Relaxed structures: FeGa5

In FeGa5, one Fe atom in 8 was replaced by Al or Pt. All runs used one cell of 48 atoms, in which the atoms and the lattice relaxed.

Al substituting for Fe in FeGa5 (I4/mcm), 1 in 8, spin-polarized, relaxed in r2SCAN:
{"group": "I422", "cell": {"a": 8.994, "c": 19.262}, "sites": [["Al", "2a", 0, 0, 0], ["Fe", "2b", 0, 0, 0.5], ["Fe", "4c", 0, 0.5, 0], ["Fe", "4d", 0, 0.5, 0.25], ["Fe", "4e", 0, 0, 0.2528], ["Ga", "4e", 0, 0, 0.13], ["Ga", "4e", 0, 0, 0.3758], ["Ga", "8f", 0, 0.5, 0.1258], ["Ga", "16k", 0.0959, 0.2507, 0.4472], ["Ga", "16k", 0.0967, 0.2498, 0.8012], ["Ga", "16k", 0.0983, 0.249, 0.3021], ["Ga", "16k", 0.1045, 0.2622, 0.9461]]}

Al substituting for Fe in FeGa5 (I4/mcm), 1 in 8, spin-polarized, relaxed in PBEsol:
{"group": "I422", "cell": {"a": 8.911, "c": 18.999}, "sites": [["Al", "2a", 0, 0, 0], ["Fe", "2b", 0, 0, 0.5], ["Fe", "4c", 0, 0.5, 0], ["Fe", "4d", 0, 0.5, 0.25], ["Fe", "4e", 0, 0, 0.252], ["Ga", "4e", 0, 0, 0.1298], ["Ga", "4e", 0, 0, 0.3753], ["Ga", "8f", 0, 0.5, 0.1262], ["Ga", "16k", 0.0923, 0.2488, 0.4464], ["Ga", "16k", 0.0936, 0.2499, 0.8008], ["Ga", "16k", 0.0966, 0.2498, 0.3026], ["Ga", "16k", 0.1033, 0.2647, 0.9451]]}

Pt substituting for Fe in FeGa5 (I4/mcm), 1 in 8, spin-polarized, relaxed in r2SCAN:
{"group": "I422", "cell": {"a": 9.008, "c": 19.067}, "sites": [["Fe", "2b", 0, 0, 0.5], ["Fe", "4c", 0, 0.5, 0], ["Fe", "4d", 0, 0.5, 0.25], ["Fe", "4e", 0, 0, 0.2516], ["Ga", "4e", 0, 0, 0.1287], ["Ga", "4e", 0, 0, 0.3756], ["Ga", "8f", 0, 0.5, 0.1252], ["Ga", "16k", 0.0955, 0.2496, 0.3012], ["Ga", "16k", 0.0971, 0.2509, 0.4478], ["Ga", "16k", 0.0984, 0.2505, 0.8029], ["Ga", "16k", 0.1032, 0.2581, 0.947], ["Pt", "2a", 0, 0, 0]]}

Pt substituting for Fe in FeGa5 (I4/mcm), 1 in 8, spin-polarized, relaxed in PBEsol:
{"group": "I422", "cell": {"a": 8.904, "c": 18.913}, "sites": [["Fe", "2b", 0, 0, 0.5], ["Fe", "4c", 0, 0.5, 0], ["Fe", "4d", 0, 0.5, 0.25], ["Fe", "4e", 0, 0, 0.2517], ["Ga", "4e", 0, 0, 0.1291], ["Ga", "4e", 0, 0, 0.3757], ["Ga", "8f", 0, 0.5, 0.1256], ["Ga", "16k", 0.0938, 0.2502, 0.8023], ["Ga", "16k", 0.0939, 0.2499, 0.4471], ["Ga", "16k", 0.0946, 0.25, 0.3028], ["Ga", "16k", 0.1003, 0.2603, 0.9459], ["Pt", "2a", 0, 0, 0]]}
